Relaxed surfaces of Ag3PO4 (P-43n)

Miller indices refer to the conventional cell with roughly a = 6.0 Å. A slab's termination, or an adsorbate's site, needn't be the most stable one. Unless it was free, the lattice is the bulk crystal's, which may come from another functional.

A (110) slab with CO added as an adsorbate (12 Ag, 1 C, 17 O and 4 P atoms), relaxed in HSE06+D4 with the first 17 atoms held:
34
Lattice="6.019 0 0 0 8.5122 0 0 0 22.9122" pbc="T T F"
Ag 3.665 2.496 6.466
O 4.036 0.01 6.824
O 1.116 4.503 6.819
Ag 3.085 5.197 7.244
Ag 6.017 7.554 7.253
O 5.422 2.902 7.842
P 3.068 0.027 8.025
O 2.212 1.32 7.998
P 0.14 4.25 7.973
O 5.092 5.405 8
O 2.105 7.315 8.002
Ag 0 1.064 9.142
Ag 3.01 3.192 9.142
O 3.905 0 9.345
O 0.896 4.256 9.345
Ag 1.505 6.384 10.206
Ag 4.514 6.384 10.206
O 0.909 8.435 10.933
Ag 5.993 3.123 11.031
O 3.797 4.338 10.968
Ag 3.149 1.2 11.153
P 0.134 0.061 12.268
O 5.378 1.396 12.286
O 2.332 2.91 12.417
P 3.084 4.263 12.352
O 2.047 5.42 12.409
O 5.152 7.4 12.391
Ag 0.014 5.167 13.041
Ag 3.071 7.59 13.053
O 1.139 0.068 13.437
O 4.086 4.411 13.486
Ag 0.906 2.372 14.038
C 5.983 3.079 15.675
O 5.364 3.474 16.523

A (110) slab (18 Ag, 24 O and 6 P atoms), relaxed in r2SCAN+rVV10 with the first 18 atoms held:
48
Lattice="5.984 0 0 0 8.4626 0 0 0 27.0939" pbc="T T F"
Ag 1.496 6.347 11.431
Ag 4.488 6.347 11.431
O 0.895 0 12.281
O 3.887 4.231 12.281
Ag 2.992 1.058 12.489
Ag 0 3.173 12.489
P 0 0 13.547
O 5.089 1.266 13.547
O 2.097 2.966 13.547
P 2.992 4.231 13.547
O 2.097 5.497 13.547
O 5.089 7.197 13.547
Ag 0 5.289 14.605
Ag 2.992 7.405 14.605
O 0.895 0 14.813
O 3.887 4.231 14.813
Ag 1.496 2.116 15.663
Ag 4.488 2.116 15.663
Ag 3.525 2.537 7.774
O 3.973 0.096 8.127
O 1.119 4.399 8.087
Ag 3.03 5.147 8.596
Ag 5.931 7.638 8.573
O 5.322 2.912 9.141
P 0.105 4.25 9.225
O 5.056 5.427 9.168
O 2.026 7.289 9.208
P 3.004 0.029 9.322
O 2.165 1.334 9.379
Ag 5.954 1.212 10.486
Ag 2.975 3.077 10.56
O 0.819 4.317 10.613
O 3.819 8.355 10.646
O 0.827 4.123 16.448
O 3.811 0.086 16.48
Ag 5.967 7.309 16.534
Ag 2.962 5.443 16.608
O 5.157 5.565 17.715
P 0.012 4.26 17.772
P 3.097 0.019 17.869
O 2.064 1.196 17.926
O 5.018 3.057 17.886
O 2.33 7.143 17.953
Ag 0.038 0.915 18.498
Ag 2.939 3.407 18.521
O 4.111 0.168 19.007
O 0.981 4.327 18.967
Ag 0.533 6.768 19.32

A (100) slab (24 Ag, 32 O and 8 P atoms), relaxed in r2SCAN+rVV10 with the first 22 atoms held:
64
Lattice="5.984 0 0 0 11.968 0 0 0 26.368" pbc="T T F"
Ag 1.496 0 11.688
Ag 4.488 0 11.688
P 2.992 2.992 11.688
Ag 1.496 5.984 11.688
Ag 4.488 5.984 11.688
P 2.992 8.976 11.688
O 3.887 2.097 12.583
O 2.097 3.887 12.583
O 3.887 8.081 12.583
O 2.097 9.871 12.583
Ag 0 2.992 13.184
Ag 0 8.976 13.184
O 0.895 0.895 13.785
O 5.089 5.089 13.785
O 0.895 6.879 13.785
O 5.089 11.073 13.785
P 0 0 14.68
Ag 2.992 1.496 14.68
Ag 2.992 4.488 14.68
P 0 5.984 14.68
Ag 2.992 7.48 14.68
Ag 2.992 10.472 14.68
Ag 0 8.976 7.614
O 1.06 0.83 7.82
O 4.924 5.154 7.82
O 0.752 7.005 7.752
O 5.232 10.947 7.752
P 5.857 6.038 8.629
P 0.127 11.914 8.629
Ag 3.031 1.27 8.716
Ag 2.953 4.714 8.716
Ag 2.889 7.481 8.656
Ag 3.095 10.471 8.656
O 5.104 0.799 9.477
O 0.88 5.185 9.477
O 4.992 6.939 9.589
O 0.992 11.013 9.589
Ag 0 2.992 10.186
Ag 0 8.976 10.414
O 2.078 2.116 10.798
O 3.906 3.868 10.798
O 2.097 8.081 10.794
O 3.887 9.871 10.794
O 5.103 0.932 15.573
O 0.881 5.052 15.573
O 5.1 6.87 15.572
O 0.884 11.082 15.572
Ag 0 2.992 15.944
Ag 0 8.976 16.614
O 2.065 8.098 16.787
O 3.919 9.854 16.787
O 2.203 1.981 16.901
O 3.781 4.003 16.901
Ag 1.407 6.008 17.655
Ag 4.206 6.066 17.672
P 2.992 8.976 17.727
Ag 1.778 11.886 17.672
Ag 4.577 11.944 17.655
P 2.992 2.992 17.788
O 3.857 8.017 18.548
O 2.127 9.935 18.548
O 4.015 2.192 18.643
O 1.969 3.792 18.643
Ag 0 2.992 18.74

A (211) slab (30 Ag, 40 O and 10 P atoms), relaxed in r2SCAN+rVV10 with the first 32 atoms held:
80
Lattice="8.4626 0 0 0 10.3646 0 0 0 26.3639" pbc="T T F"
Ag 5.289 0.864 10.984
Ag 3.173 6.046 10.984
O 0 1.211 11.835
O 0 6.393 11.835
O 2.966 2.938 12.086
O 5.497 2.938 12.086
O 2.966 8.12 12.086
O 5.497 8.12 12.086
Ag 1.058 4.319 12.206
Ag 7.405 9.501 12.206
Ag 2.116 0.864 12.817
P 4.231 3.455 12.817
O 4.231 5.005 12.817
Ag 6.347 6.046 12.817
P 4.231 8.637 12.817
O 4.231 10.187 12.817
Ag 7.405 2.591 13.427
Ag 1.058 7.773 13.427
O 4.231 2.938 14.278
O 4.231 8.12 14.278
O 1.266 4.666 14.529
O 7.197 4.666 14.529
O 1.266 9.848 14.529
O 7.197 9.848 14.529
Ag 5.289 0.864 14.649
Ag 3.173 6.046 14.649
P 0 0 15.26
O 0 1.55 15.26
Ag 2.116 2.591 15.26
P 0 5.182 15.26
O 0 6.732 15.26
Ag 6.347 7.773 15.26
O 5.112 4.133 7.133
O 3.351 9.315 7.133
O 2.689 4.934 7.396
O 5.774 10.116 7.396
Ag 7.086 5.052 7.754
Ag 1.376 10.234 7.754
O 3.821 1.285 7.91
P 4.121 5.02 7.947
O 4.642 6.468 7.91
P 4.341 10.203 7.947
Ag 5.975 2.434 8.186
Ag 2.488 7.616 8.186
Ag 1.246 4.117 8.715
Ag 7.217 9.299 8.715
O 4.118 4.536 9.452
O 4.344 9.719 9.452
O 1.186 1.139 9.607
O 7.277 6.321 9.607
O 7.141 1.287 9.665
O 1.322 6.469 9.665
Ag 3.277 2.378 9.791
Ag 5.185 7.56 9.791
O 0.067 3.278 10.343
O 8.396 8.46 10.343
P 8.44 1.722 10.364
Ag 6.26 4.355 10.434
P 0.023 6.904 10.364
Ag 2.202 9.538 10.434
Ag 5.2 4.245 15.907
Ag 3.262 9.427 15.907
O 3.747 1.281 16.348
O 4.716 6.464 16.348
O 0.039 4.634 16.735
O 8.423 9.817 16.735
Ag 7.178 2.571 16.985
Ag 1.285 7.753 16.985
Ag 2.247 4.385 17.459
Ag 6.216 9.568 17.459
O 4.128 3.352 17.744
O 4.335 8.535 17.744
P 4.183 1.802 17.765
P 4.28 6.984 17.765
Ag 1.601 0.273 17.901
Ag 6.861 5.455 17.901
O 5.664 1.398 18.015
O 2.799 6.58 18.015
O 3.231 1.215 18.807
O 5.231 6.397 18.807

A (221) slab (36 Ag, 48 O and 12 P atoms), relaxed in r2SCAN+rVV10 with the first 40 atoms held:
96
Lattice="8.4626 0 0 4.2313 12.6939 0 0 0 27.8595" pbc="T T F"
Ag 2.116 2.116 11.688
O 4.231 4.653 11.684
O 5.497 9.029 11.888
O 11.428 9.029 11.888
Ag 7.405 0.353 12.187
Ag 5.289 6.7 12.187
P 4.231 9.873 12.187
O 4.231 1.266 12.289
Ag 2.116 4.937 12.685
O 8.463 7.474 12.681
O 7.197 11.85 12.886
O 9.728 11.85 12.886
P 4.231 0 13.184
Ag 5.289 3.173 13.184
Ag 7.405 9.52 13.184
O 8.463 4.086 13.286
Ag 10.578 7.757 13.683
O 4.231 10.295 13.678
O 1.266 1.977 13.883
O 7.197 1.977 13.883
P 8.463 2.821 14.181
Ag 7.405 5.994 14.181
Ag 5.289 12.341 14.181
O 4.231 6.907 14.284
O 4.231 0.422 14.676
Ag 10.578 10.578 14.68
O 2.966 4.798 14.88
O 5.497 4.798 14.88
Ag 3.173 2.468 15.179
P 4.231 5.642 15.179
Ag 5.289 8.815 15.179
O 8.463 9.728 15.281
Ag 6.347 0.705 15.677
O 8.463 3.243 15.673
O 7.197 7.619 15.878
O 9.728 7.619 15.878
Ag 9.52 5.289 16.176
P 8.463 8.463 16.176
Ag 7.405 11.636 16.176
O 4.231 12.549 16.278
Ag 5.547 0.973 7.278
O 7.961 12.443 7.31
O 9.818 10.827 8.009
O 7.342 10.144 8.076
Ag 5.445 11.35 8.133
O 0.989 0.802 8.294
P 8.385 11.287 8.278
O 8.33 3.045 8.417
Ag 3.151 1.585 8.637
O 7.028 0.892 8.83
Ag 6.821 5.294 8.863
P 8.375 1.635 9.018
O 4.268 5.659 9.357
Ag 11.337 11.069 9.492
Ag 9.387 4.508 9.557
O 8.281 11.84 9.745
O 3.06 3.442 9.797
O 5.574 3.548 9.849
Ag 6.535 9.318 9.951
P 4.277 4.347 10.16
O 8.75 8.399 10.318
Ag 5.402 1.169 10.37
Ag 3.262 7.37 10.375
O 8.639 1.671 10.556
Ag 6.253 12.134 10.734
O 7.137 6.509 10.767
O 9.664 6.145 10.899
P 8.49 7.147 11.163
O 4.21 11.125 11.244
Ag 9.343 10.264 11.325
Ag 7.301 3.758 11.357
O 4.167 6.067 16.688
O 11.555 10.293 16.737
Ag 6.513 3.255 16.912
Ag 3.336 8.126 17.044
O 5.561 10.544 17.012
Ag 1.267 1.84 17.183
O 4.386 2.619 17.184
P 4.212 11.299 17.223
Ag 6.093 5.923 17.608
O 8.437 8.93 17.65
O 5.476 0.422 17.871
O 2.972 0.624 17.851
Ag 9.459 10.904 17.931
O 8.093 5.577 18.018
Ag 6.117 8.661 18.081
P 4.274 1.368 18.173
Ag 2.933 4.003 18.247
O 8.314 3.118 18.475
O 3.94 11.678 18.659
Ag 7.594 1.088 18.985
P 8.463 4.536 19.144
O 9.915 4.782 19.539
O 4.33 1.913 19.599
Ag 5.849 3.32 19.945
O 7.449 4.634 20.285

A (100) slab (24 Ag, 32 O and 8 P atoms), relaxed in r2SCAN+rVV10 with the first 22 atoms held:
64
Lattice="8.4626 0 0 0 8.4626 0 0 0 26.368" pbc="T T F"
P 4.231 0 11.688
Ag 1.058 1.058 11.688
Ag 3.173 3.173 11.688
P 0 4.231 11.688
Ag 5.289 5.289 11.688
Ag 7.405 7.405 11.688
O 2.966 0 12.583
O 5.497 0 12.583
O 1.266 4.231 12.583
O 7.197 4.231 12.583
Ag 6.347 2.116 13.184
Ag 2.116 6.347 13.184
O 0 1.266 13.785
O 4.231 2.966 13.785
O 4.231 5.497 13.785
O 0 7.197 13.785
P 0 0 14.68
Ag 3.173 1.058 14.68
Ag 1.058 3.173 14.68
P 4.231 4.231 14.68
Ag 7.405 5.289 14.68
Ag 5.289 7.405 14.68
Ag 2.116 6.347 7.62
O 0.076 1.307 7.809
O 4.155 2.924 7.809
O 4.073 5.52 7.761
O 0.159 7.174 7.761
P 0.059 0.026 8.623
P 4.172 4.206 8.623
Ag 3.112 1.144 8.676
Ag 1.119 3.087 8.676
Ag 7.387 5.416 8.689
Ag 5.307 7.278 8.689
O 5.497 4.337 9.456
O 7.197 8.357 9.456
O 1.301 0.022 9.595
O 2.931 4.209 9.595
Ag 6.347 2.116 10.155
Ag 2.116 6.347 10.41
O 4.257 1.261 10.794
O 8.437 2.97 10.794
O 0.009 5.502 10.799
O 4.222 7.192 10.799
O 7.192 0.009 15.569
O 5.502 4.222 15.569
O 2.97 4.257 15.574
O 1.261 8.437 15.574
Ag 6.347 2.116 15.958
Ag 2.116 6.347 16.213
O 4.209 1.301 16.773
O 0.022 2.931 16.773
O 8.357 5.497 16.912
O 4.337 7.197 16.912
P 4.206 0.059 17.745
Ag 1.144 1.119 17.692
Ag 3.087 3.112 17.692
P 0.026 4.172 17.745
Ag 5.416 5.307 17.679
Ag 7.278 7.387 17.679
O 2.924 0.076 18.559
O 5.52 0.159 18.607
O 7.174 4.073 18.607
O 1.307 4.155 18.559
Ag 6.347 2.116 18.748

A (110) slab (30 Ag, 40 O and 10 P atoms), relaxed in r2SCAN+rVV10 with the first 26 atoms held:
80
Lattice="5.984 0 0 0 8.4626 0 0 0 35.5566" pbc="T T F"
Ag 0 5.289 14.605
Ag 2.992 7.405 14.605
O 0.895 0 14.813
O 3.887 4.231 14.813
Ag 1.496 2.116 15.663
Ag 4.488 2.116 15.663
O 3.887 0 16.513
O 0.895 4.231 16.513
Ag 2.992 5.289 16.72
Ag 0 7.405 16.72
P 2.992 0 17.778
O 2.097 1.266 17.778
O 5.089 2.966 17.778
P 0 4.231 17.778
O 5.089 5.497 17.778
O 2.097 7.197 17.778
Ag 0 1.058 18.836
Ag 2.992 3.173 18.836
O 3.887 0 19.044
O 0.895 4.231 19.044
Ag 1.496 6.347 19.894
Ag 4.488 6.347 19.894
O 0.895 0 20.744
O 3.887 4.231 20.744
Ag 2.992 1.058 20.952
Ag 0 3.173 20.952
Ag 3.369 2.648 7.846
O 3.955 0.297 8.139
O 1.416 4.117 8.086
Ag 5.915 7.745 8.496
Ag 3.203 5.273 8.682
O 5.353 5.432 8.806
O 5.372 2.925 9.084
P 0.263 4.199 9.102
O 2.045 7.319 9.056
P 3.007 0.038 9.323
O 2.16 1.3 9.622
Ag 5.85 1.251 10.495
O 0.872 4.361 10.546
Ag 3.058 3.045 10.631
O 3.878 8.191 10.594
Ag 1.06 6.432 11.289
Ag 4.094 6.203 11.355
O 3.906 4.246 12.303
O 0.87 8.446 12.267
Ag 3.016 0.917 12.529
Ag 0.062 3.252 12.471
O 5.103 1.282 13.535
O 2.119 2.95 13.538
O 2.084 5.492 13.541
P 2.974 4.238 13.568
O 5.071 7.201 13.561
P 5.969 8.455 13.553
P 5.966 0.007 21.989
O 5.076 1.26 22.016
O 2.079 2.97 21.995
P 2.977 4.224 22.004
O 2.111 5.513 22.022
O 5.111 7.181 22.019
Ag 0.024 5.148 23.028
Ag 3.054 7.484 23.086
O 0.914 0.014 23.254
O 3.862 4.215 23.29
Ag 1.102 1.972 24.202
Ag 4.052 2.201 24.268
Ag 0.066 7.276 24.926
O 3.864 0.13 25.011
O 0.886 3.96 24.963
Ag 2.858 5.483 25.062
O 5.152 5.531 25.934
P 0.015 4.269 26.233
O 5.037 3.088 26.501
O 2.38 7.157 26.473
P 3.255 8.43 26.454
O 2.361 1.201 26.751
Ag 0.211 1.041 26.875
Ag 2.923 3.513 27.061
O 0.963 4.529 27.418
O 4.408 8.348 27.47
Ag 0.377 6.88 27.71

A (100) slab (36 Ag, 48 O and 12 P atoms), relaxed in r2SCAN+rVV10 with the first 42 atoms held:
96
Lattice="8.4626 0 0 0 8.4626 0 0 0 32.352" pbc="T T F"
O 2.966 0 12.583
O 5.497 0 12.583
O 1.266 4.231 12.583
O 7.197 4.231 12.583
Ag 6.347 2.116 13.184
Ag 2.116 6.347 13.184
O 0 1.266 13.785
O 4.231 2.966 13.785
O 4.231 5.497 13.785
O 0 7.197 13.785
P 0 0 14.68
Ag 3.173 1.058 14.68
Ag 1.058 3.173 14.68
P 4.231 4.231 14.68
Ag 7.405 5.289 14.68
Ag 5.289 7.405 14.68
O 1.266 0 15.575
O 7.197 0 15.575
O 2.966 4.231 15.575
O 5.497 4.231 15.575
Ag 6.347 2.116 16.176
Ag 2.116 6.347 16.176
O 4.231 1.266 16.777
O 0 2.966 16.777
O 0 5.497 16.777
O 4.231 7.197 16.777
P 4.231 0 17.672
Ag 1.058 1.058 17.672
Ag 3.173 3.173 17.672
P 0 4.231 17.672
Ag 5.289 5.289 17.672
Ag 7.405 7.405 17.672
O 2.966 0 18.567
O 5.497 0 18.567
O 1.266 4.231 18.567
O 7.197 4.231 18.567
Ag 6.347 2.116 19.168
Ag 2.116 6.347 19.168
O 0 1.266 19.769
O 4.231 2.966 19.769
O 4.231 5.497 19.769
O 0 7.197 19.769
Ag 2.116 6.347 7.613
O 4.068 5.517 7.743
O 0.163 7.177 7.743
O 0.106 1.311 7.781
O 4.126 2.921 7.781
P 0.059 0.033 8.597
P 4.172 4.199 8.597
Ag 3.107 1.135 8.671
Ag 1.125 3.096 8.671
Ag 7.399 5.423 8.681
Ag 5.295 7.271 8.681
O 5.513 4.318 9.405
O 7.181 8.376 9.405
O 1.282 0.02 9.593
O 2.949 4.211 9.593
Ag 6.347 2.116 10.189
Ag 2.116 6.347 10.408
O 4.26 1.251 10.782
O 8.434 2.981 10.782
O 0.004 5.512 10.808
O 4.227 7.182 10.808
Ag 5.309 5.247 11.628
Ag 7.385 7.447 11.628
Ag 1.022 1.042 11.673
Ag 3.21 3.189 11.673
P 8.461 4.233 11.69
P 4.233 8.461 11.69
Ag 3.189 1.022 20.679
Ag 1.042 3.21 20.679
P 4.233 4.233 20.662
Ag 7.447 5.309 20.724
Ag 5.247 7.385 20.724
P 8.461 8.461 20.662
O 7.182 0.004 21.544
O 5.512 4.227 21.544
O 2.981 4.26 21.57
O 1.251 8.434 21.57
Ag 6.347 2.116 21.944
Ag 2.116 6.347 22.163
O 4.211 1.282 22.759
O 0.02 2.949 22.759
O 8.376 5.513 22.947
O 4.318 7.181 22.947
Ag 1.135 1.125 23.681
Ag 3.096 3.107 23.681
Ag 5.423 5.295 23.671
Ag 7.271 7.399 23.671
P 4.199 0.059 23.755
P 0.033 4.172 23.755
O 2.921 0.106 24.571
O 5.517 0.163 24.609
O 1.311 4.126 24.571
O 7.177 4.068 24.609
Ag 6.347 2.116 24.739

A (100) slab (36 Ag, 48 O and 12 P atoms), relaxed in r2SCAN+rVV10 with the first 42 atoms held:
96
Lattice="5.984 0 0 0 11.968 0 0 0 32.352" pbc="T T F"
O 3.887 2.097 12.583
O 2.097 3.887 12.583
O 3.887 8.081 12.583
O 2.097 9.871 12.583
Ag 0 2.992 13.184
Ag 0 8.976 13.184
O 0.895 0.895 13.785
O 5.089 5.089 13.785
O 0.895 6.879 13.785
O 5.089 11.073 13.785
P 0 0 14.68
Ag 2.992 1.496 14.68
Ag 2.992 4.488 14.68
P 0 5.984 14.68
Ag 2.992 7.48 14.68
Ag 2.992 10.472 14.68
O 5.089 0.895 15.575
O 0.895 5.089 15.575
O 5.089 6.879 15.575
O 0.895 11.073 15.575
Ag 0 2.992 16.176
Ag 0 8.976 16.176
O 2.097 2.097 16.777
O 3.887 3.887 16.777
O 2.097 8.081 16.777
O 3.887 9.871 16.777
Ag 1.496 0 17.672
Ag 4.488 0 17.672
P 2.992 2.992 17.672
Ag 1.496 5.984 17.672
Ag 4.488 5.984 17.672
P 2.992 8.976 17.672
O 3.887 2.097 18.567
O 2.097 3.887 18.567
O 3.887 8.081 18.567
O 2.097 9.871 18.567
Ag 0 2.992 19.168
Ag 0 8.976 19.168
O 0.895 0.895 19.769
O 5.089 5.089 19.769
O 0.895 6.879 19.769
O 5.089 11.073 19.769
Ag 0 8.976 7.614
O 1.054 0.79 7.767
O 4.93 5.194 7.767
O 0.78 7.021 7.753
O 5.203 10.931 7.753
P 5.885 6.03 8.601
P 0.099 11.922 8.601
Ag 3.002 1.278 8.676
Ag 2.982 4.706 8.676
Ag 2.923 7.475 8.676
Ag 3.061 10.477 8.676
O 5.082 0.845 9.41
O 0.902 5.139 9.41
O 5.034 6.907 9.6
O 0.95 11.045 9.6
Ag 0 2.992 10.222
Ag 0 8.976 10.413
O 2.08 2.116 10.787
O 3.904 3.868 10.787
O 2.098 8.078 10.802
O 3.886 9.874 10.802
Ag 4.344 0.037 11.628
Ag 1.64 5.947 11.628
Ag 1.303 0.014 11.673
P 2.992 2.992 11.675
Ag 4.681 5.97 11.673
P 2.992 8.976 11.703
Ag 2.987 1.506 20.675
Ag 2.997 4.478 20.675
P 5.964 6.004 20.663
Ag 2.979 7.493 20.706
Ag 3.005 10.459 20.706
P 0.02 11.948 20.663
O 5.077 6.896 21.544
O 0.907 11.056 21.544
O 5.128 0.911 21.57
O 0.856 5.073 21.57
Ag 0 2.992 21.921
Ag 0 8.976 22.652
O 2.054 8.111 22.812
O 3.93 9.841 22.812
O 2.205 1.978 22.885
O 3.779 4.006 22.885
Ag 1.407 6.005 23.644
Ag 4.577 11.947 23.644
Ag 4.212 6.07 23.661
Ag 1.772 11.882 23.661
P 2.992 2.992 23.773
P 2.992 8.976 23.754
O 4.016 2.194 24.628
O 1.968 3.79 24.628
O 3.845 8.005 24.573
O 2.139 9.947 24.573
Ag 0 2.992 24.72
